Relaxed surfaces of ZnAl5As6 (P31m)

Miller indices refer to the conventional cell with roughly a = 6.9 Å, c = 6.6 Å. A slab's termination, or an adsorbate's site, needn't be the most stable one. Unless it was free, the lattice is the bulk crystal's, which may come from another functional.

A (10-10) slab (10 Al, 12 As and 2 Zn atoms), relaxed in r2SCAN with the first 8 atoms held:
24
Lattice="6.637 0 0 0 6.9012 0 0 0 23.9101" pbc="T T F"
Al 0.003 0 10.954
As 2.47 0 10.954
Al 3.335 4.596 10.963
As 5.79 4.597 10.96
Al 3.335 1.161 12.947
As 5.79 1.157 12.947
Zn 0.044 3.451 12.947
As 2.48 3.451 12.947
As 2.536 0.199 6.764
As 5.78 4.525 6.808
Zn 0.287 6.544 7.38
Al 3.527 5.038 7.455
Al 3.304 1.127 8.882
Al 6.58 3.506 8.869
As 5.787 1.167 8.975
As 2.436 3.454 8.96
As 5.763 4.64 14.914
As 2.446 6.896 14.947
Al 6.59 0.05 15.01
Al 3.293 4.57 14.997
Al 3.559 1.554 16.444
Al 0.248 3.11 16.416
As 5.822 1.073 17.109
As 2.5 3.594 17.114

A (10-10) slab (10 Al, 12 As and 2 Zn atoms), relaxed in r2SCAN:
24
Lattice="6.637 0 0 0 6.9012 0 0 0 23.901" pbc="T T F"
As 5.766 4.466 6.728
As 2.445 0.119 6.783
Al 3.541 4.991 7.446
Al 0.198 6.469 7.475
Zn 6.614 3.494 8.827
Al 3.267 1.126 8.873
As 5.747 1.173 8.963
As 2.436 3.442 8.96
As 2.447 0.007 10.935
As 5.767 4.606 10.918
Al 6.606 0.024 10.975
Al 3.298 4.587 10.959
Al 3.298 1.137 12.942
Al 6.606 3.475 12.926
As 5.767 1.156 12.983
As 2.447 3.457 12.966
As 5.747 4.623 14.938
As 2.436 6.893 14.941
Al 3.267 4.576 15.028
Zn 6.614 0.044 15.074
Al 0.198 3.018 16.426
Al 3.541 1.54 16.455
As 2.445 3.57 17.118
As 5.766 1.015 17.173

A (11-20) slab (15 Al, 18 As and 3 Zn atoms), relaxed in r2SCAN with the first 12 atoms held:
36
Lattice="6.637 0 0 0 11.9532 0 0 0 22.0019" pbc="T T F"
Al 3.335 1.983 10.436
As 5.79 1.986 10.434
Al 3.335 5.977 10.421
As 5.79 5.977 10.424
Al 3.335 9.97 10.436
As 5.79 9.967 10.434
Zn 0.044 0 11.581
As 2.48 0 11.581
Al 0.003 3.984 11.581
As 2.47 3.984 11.581
Al 0.003 7.969 11.581
As 2.47 7.969 11.581
As 5.92 0 6.728
As 5.938 3.961 6.785
As 5.938 7.993 6.785
Al 3.699 0 7.515
Al 3.708 3.992 7.518
Al 3.708 7.961 7.518
As 2.445 1.993 8.097
Al 6.554 1.97 8.093
As 2.457 5.977 8.098
Zn 6.589 5.977 8.064
As 2.445 9.96 8.097
Al 6.554 9.983 8.093
Al 3.267 0 13.931
As 5.764 0 13.916
Al 3.325 3.872 13.93
As 5.801 3.947 13.903
As 5.801 8.006 13.903
Al 3.325 8.082 13.93
Al 0.386 1.955 14.488
Zn 0.271 5.977 14.539
Al 0.386 9.998 14.488
As 2.595 5.977 14.93
As 2.609 1.958 15.274
As 2.609 9.995 15.274

A (21-30) slab (25 Al, 30 As and 5 Zn atoms), relaxed in r2SCAN with the first 24 atoms held:
60
Lattice="6.637 0 0 0 18.2588 0 0 0 25.2325" pbc="T T F"
Al 0.003 2.608 10.733
As 2.47 2.608 10.733
Al 3.335 14.773 10.74
As 5.79 14.776 10.737
Al 3.335 10.878 11.489
As 5.79 10.875 11.488
Al 0.003 16.955 11.486
As 2.47 16.955 11.486
Al 3.335 6.954 12.228
As 5.79 6.954 12.232
Zn 0.044 13.042 12.239
As 2.48 13.042 12.239
Al 3.335 3.035 12.999
As 5.79 3.038 12.996
Al 0.003 9.129 12.992
As 2.47 9.129 12.992
Al 0.003 5.217 13.745
As 2.47 5.217 13.745
Al 3.335 17.399 13.748
As 5.79 17.396 13.747
Zn 0.044 1.304 14.498
As 2.48 1.304 14.498
Al 3.335 13.475 14.487
As 5.79 13.475 14.491
As 5.932 11.637 7.413
As 2.665 0.09 7.508
Al 3.438 16.168 7.884
As 5.926 7.98 8.189
As 5.821 15.723 8.218
Al 3.761 11.976 8.281
Zn 0.524 17.791 8.331
As 2.494 14.032 8.474
Al 0.094 13.56 8.559
As 5.933 4.185 8.923
Al 3.739 8.176 9.026
As 2.435 10.23 9.235
Al 6.532 10.091 9.273
Al 3.739 4.412 9.725
Al 3.327 0.438 9.895
As 5.788 0.475 10.032
Zn 6.546 6.326 9.988
As 2.427 6.417 9.984
As 2.453 15.65 15.243
As 5.807 9.606 15.273
Al 3.34 9.717 15.272
Al 6.586 15.666 15.325
Al 0.395 11.654 15.472
As 5.802 5.592 16.041
Al 3.335 5.524 16.073
As 2.621 11.856 16.212
Zn 0.246 7.71 16.263
As 2.587 7.793 16.569
As 5.757 1.714 16.804
Al 3.256 1.768 16.818
Al 0.372 3.742 16.994
Al 3.59 16.623 17.169
As 5.842 15.915 17.647
Al 0.292 18.052 17.668
As 2.596 3.931 17.767
As 2.537 0.067 18.465

A (0001) slab (20 Al, 24 As and 4 Zn atoms), relaxed in r2SCAN with the first 24 atoms held:
48
Lattice="6.9012 0 0 0 11.9532 0 0 0 24.7881" pbc="T T F"
As 2.294 0 10.29
As 5.754 1.986 10.29
As 2.304 3.99 10.29
As 5.744 5.977 10.29
As 2.304 7.963 10.29
As 5.754 9.967 10.29
Al 3.451 1.992 11.14
Al 0 3.984 11.14
Al 0 7.969 11.14
Al 3.451 9.961 11.14
Zn 0 0 11.181
Zn 3.451 5.977 11.181
As 0 0 13.618
As 3.451 1.992 13.607
As 0 3.984 13.607
As 3.451 5.977 13.618
As 0 7.969 13.607
As 3.451 9.961 13.607
Al 2.29 0 14.472
Al 5.756 1.983 14.472
Al 2.306 3.993 14.472
Al 5.74 5.977 14.472
Al 2.306 7.96 14.472
Al 5.756 9.97 14.472
As 0.009 0 6.644
As 3.459 5.977 6.644
As 3.459 1.992 7.379
As 0.009 3.984 7.379
As 0.009 7.969 7.379
As 3.459 9.961 7.379
Al 2.134 0 7.777
Al 5.847 1.84 7.776
Al 2.397 4.136 7.776
Al 5.584 5.977 7.777
Al 2.397 7.817 7.776
Al 5.847 10.113 7.776
Zn 0 0 16.402
Al 3.451 1.992 16.401
Al 0 3.984 16.401
Zn 3.45 5.977 16.402
Al 0 7.969 16.401
Al 3.451 9.961 16.401
As 2.318 0 17.05
As 5.742 2.008 17.05
As 2.291 3.969 17.05
As 5.769 5.977 17.05
As 2.291 7.984 17.05
As 5.742 9.945 17.05
